Relaxed surfaces of Fe3Pd4 (I4/mmm)

Miller indices refer to the conventional cell with roughly a = 2.7 Å, c = 26.1 Å. A slab's termination, or an adsorbate's site, needn't be the most stable one. Unless it was free, the lattice is the bulk crystal's, which may come from another functional.

A (107) slab (12 Fe and 16 Pd atoms, net moment 43.9 μB), relaxed in r2SCAN:
28
Lattice="2.7204 0 0 -1.3602 16.2202 0 0 0 21.0099" pbc="T T F"
Pd 0 1.387 7.212
Pd 0 5.916 7.187
Pd 0 10.558 7.184
Pd 0 15.098 7.163
Fe 1.36 8.196 7.31
Fe 1.36 12.829 7.268
Fe 1.36 3.587 7.397
Fe 1.36 6.677 9.276
Fe 1.36 11.262 9.328
Fe 1.36 2.037 9.38
Pd 0 8.981 9.421
Pd 0 13.515 9.353
Pd 0 4.409 9.5
Pd 1.36 16.002 9.466
Pd 0 7.272 11.51
Pd 0 11.899 11.544
Pd 0 2.699 11.588
Fe 1.36 9.644 11.63
Fe 1.36 0.419 11.682
Fe 1.36 5.004 11.733
Pd 1.36 14.385 11.657
Fe 1.36 8.094 13.613
Fe 1.36 3.484 13.699
Fe 0 15.072 13.742
Pd 0 1.123 13.826
Pd 0 5.765 13.823
Pd 0 10.294 13.798
Pd 1.36 12.803 13.847

A (107) slab with F added as an adsorbate (1 F, 36 Fe and 48 Pd atoms, net moment 132.7 μB), relaxed in r2SCAN with the first 42 atoms held:
85
Lattice="8.1612 0 0 -1.3602 16.2202 0 0 0 21.0099" pbc="T T F"
Pd 0 5.916 5.937
Pd 2.72 5.916 5.937
Pd 5.441 5.916 5.937
Pd 0 10.558 5.934
Pd 2.72 10.558 5.934
Pd 5.441 10.558 5.934
Pd 0 15.098 5.913
Pd 2.72 15.098 5.913
Pd 5.441 15.098 5.913
Pd 0 1.387 5.962
Pd 2.72 1.387 5.962
Pd 5.441 1.387 5.962
Fe 1.36 12.829 6.018
Fe 4.081 12.829 6.018
Fe 6.801 12.829 6.018
Fe 1.36 3.587 6.147
Fe 4.081 3.587 6.147
Fe 6.801 3.587 6.147
Fe 1.36 8.196 6.06
Fe 4.081 8.196 6.06
Fe 6.801 8.196 6.06
Fe 1.36 6.677 8.026
Fe 4.081 6.677 8.026
Fe 6.801 6.677 8.026
Fe 1.36 2.037 8.13
Fe 4.081 2.037 8.13
Fe 6.801 2.037 8.13
Fe 1.36 11.262 8.078
Fe 4.081 11.262 8.078
Fe 6.801 11.262 8.078
Pd 0 13.515 8.103
Pd 2.72 13.515 8.103
Pd 5.441 13.515 8.103
Pd 0 4.409 8.25
Pd 2.72 4.409 8.25
Pd 5.441 4.409 8.25
Pd 0 8.981 8.171
Pd 2.72 8.981 8.171
Pd 5.441 8.981 8.171
Pd 1.36 16.002 8.216
Pd 4.081 16.002 8.216
Pd 6.801 16.002 8.216
Pd -0.001 7.232 10.249
Fe 4.079 0.416 10.346
Pd -0.002 2.709 10.345
Pd 2.719 2.67 10.326
Pd 5.44 2.67 10.325
Pd 2.721 7.233 10.251
Pd 5.438 7.238 10.252
Pd 0.002 11.879 10.281
Pd 2.719 11.882 10.285
Pd 5.437 11.88 10.281
Fe 1.291 0.42 10.375
Fe 6.868 0.42 10.375
Fe 1.367 9.611 10.383
Fe 4.072 9.615 10.382
Fe 6.801 9.611 10.383
Fe 1.375 4.975 10.491
Fe 4.081 4.961 10.496
Fe 6.783 4.977 10.491
Pd 1.347 14.418 10.491
Pd 4.089 14.418 10.491
Pd 6.799 14.394 10.512
Fe 1.379 3.44 12.448
Fe 6.78 3.441 12.448
Fe 1.362 8.023 12.355
Fe 4.076 8.029 12.355
Fe 6.801 8.022 12.353
Pd 2.726 0.986 12.485
Pd 5.433 0.986 12.485
Fe 4.079 3.402 12.451
Pd 0.003 10.201 12.544
Pd 2.719 10.217 12.547
Pd 5.438 10.203 12.544
Pd -0.001 1.176 12.558
Pd -0.001 5.707 12.571
Pd 2.725 5.715 12.581
Pd 5.434 5.716 12.582
Pd 6.799 12.609 12.576
Pd 1.364 12.669 12.612
Pd 4.072 12.669 12.612
Fe 2.719 14.899 12.608
Fe 0.06 14.884 12.694
Fe 5.377 14.884 12.693
F 6.799 15.35 14.019

A (107) slab (36 Fe and 48 Pd atoms, net moment 132.3 μB), relaxed in r2SCAN with the first 42 atoms held:
84
Lattice="8.1612 0 0 -1.3602 16.2202 0 0 0 21.0099" pbc="T T F"
Pd 0 5.916 5.937
Pd 2.72 5.916 5.937
Pd 5.441 5.916 5.937
Pd 0 10.558 5.934
Pd 2.72 10.558 5.934
Pd 5.441 10.558 5.934
Pd 0 15.098 5.913
Pd 2.72 15.098 5.913
Pd 5.441 15.098 5.913
Pd 0 1.387 5.962
Pd 2.72 1.387 5.962
Pd 5.441 1.387 5.962
Fe 1.36 12.829 6.018
Fe 4.081 12.829 6.018
Fe 6.801 12.829 6.018
Fe 1.36 3.587 6.147
Fe 4.081 3.587 6.147
Fe 6.801 3.587 6.147
Fe 1.36 8.196 6.06
Fe 4.081 8.196 6.06
Fe 6.801 8.196 6.06
Fe 1.36 6.677 8.026
Fe 4.081 6.677 8.026
Fe 6.801 6.677 8.026
Fe 1.36 2.037 8.13
Fe 4.081 2.037 8.13
Fe 6.801 2.037 8.13
Fe 1.36 11.262 8.078
Fe 4.081 11.262 8.078
Fe 6.801 11.262 8.078
Pd 0 13.515 8.103
Pd 2.72 13.515 8.103
Pd 5.441 13.515 8.103
Pd 0 4.409 8.25
Pd 2.72 4.409 8.25
Pd 5.441 4.409 8.25
Pd 0 8.981 8.171
Pd 2.72 8.981 8.171
Pd 5.441 8.981 8.171
Pd 1.36 16.002 8.216
Pd 4.081 16.002 8.216
Pd 6.801 16.002 8.216
Pd -0.001 2.701 10.342
Pd 2.72 2.687 10.337
Pd 5.44 2.687 10.337
Pd 0 7.245 10.256
Pd 2.72 7.244 10.256
Pd 5.44 7.245 10.256
Pd 0 11.889 10.293
Pd 2.72 11.892 10.293
Pd 5.44 11.889 10.292
Fe 1.339 0.434 10.371
Fe 4.08 0.43 10.368
Fe 6.821 0.434 10.371
Fe 1.362 9.624 10.382
Fe 4.079 9.625 10.382
Fe 6.8 9.624 10.383
Pd 1.357 14.404 10.449
Pd 4.081 14.404 10.449
Pd 6.8 14.392 10.446
Fe 1.363 4.98 10.498
Fe 4.08 4.975 10.5
Fe 6.798 4.98 10.498
Fe 1.362 8.052 12.357
Fe 4.079 8.053 12.356
Fe 6.799 8.052 12.356
Pd -0.001 1.026 12.539
Pd 2.718 1.014 12.526
Pd 5.441 1.014 12.526
Fe 1.364 3.43 12.454
Fe 4.079 3.422 12.458
Fe 6.795 3.43 12.453
Pd 0.001 10.249 12.546
Pd 2.721 10.252 12.546
Pd 5.441 10.25 12.546
Pd 0 5.723 12.579
Pd 2.721 5.724 12.582
Pd 5.439 5.724 12.582
Pd 1.357 12.74 12.612
Pd 4.079 12.74 12.612
Pd 6.799 12.732 12.614
Fe -0.013 14.963 12.572
Fe 2.719 14.965 12.57
Fe 5.451 14.963 12.572
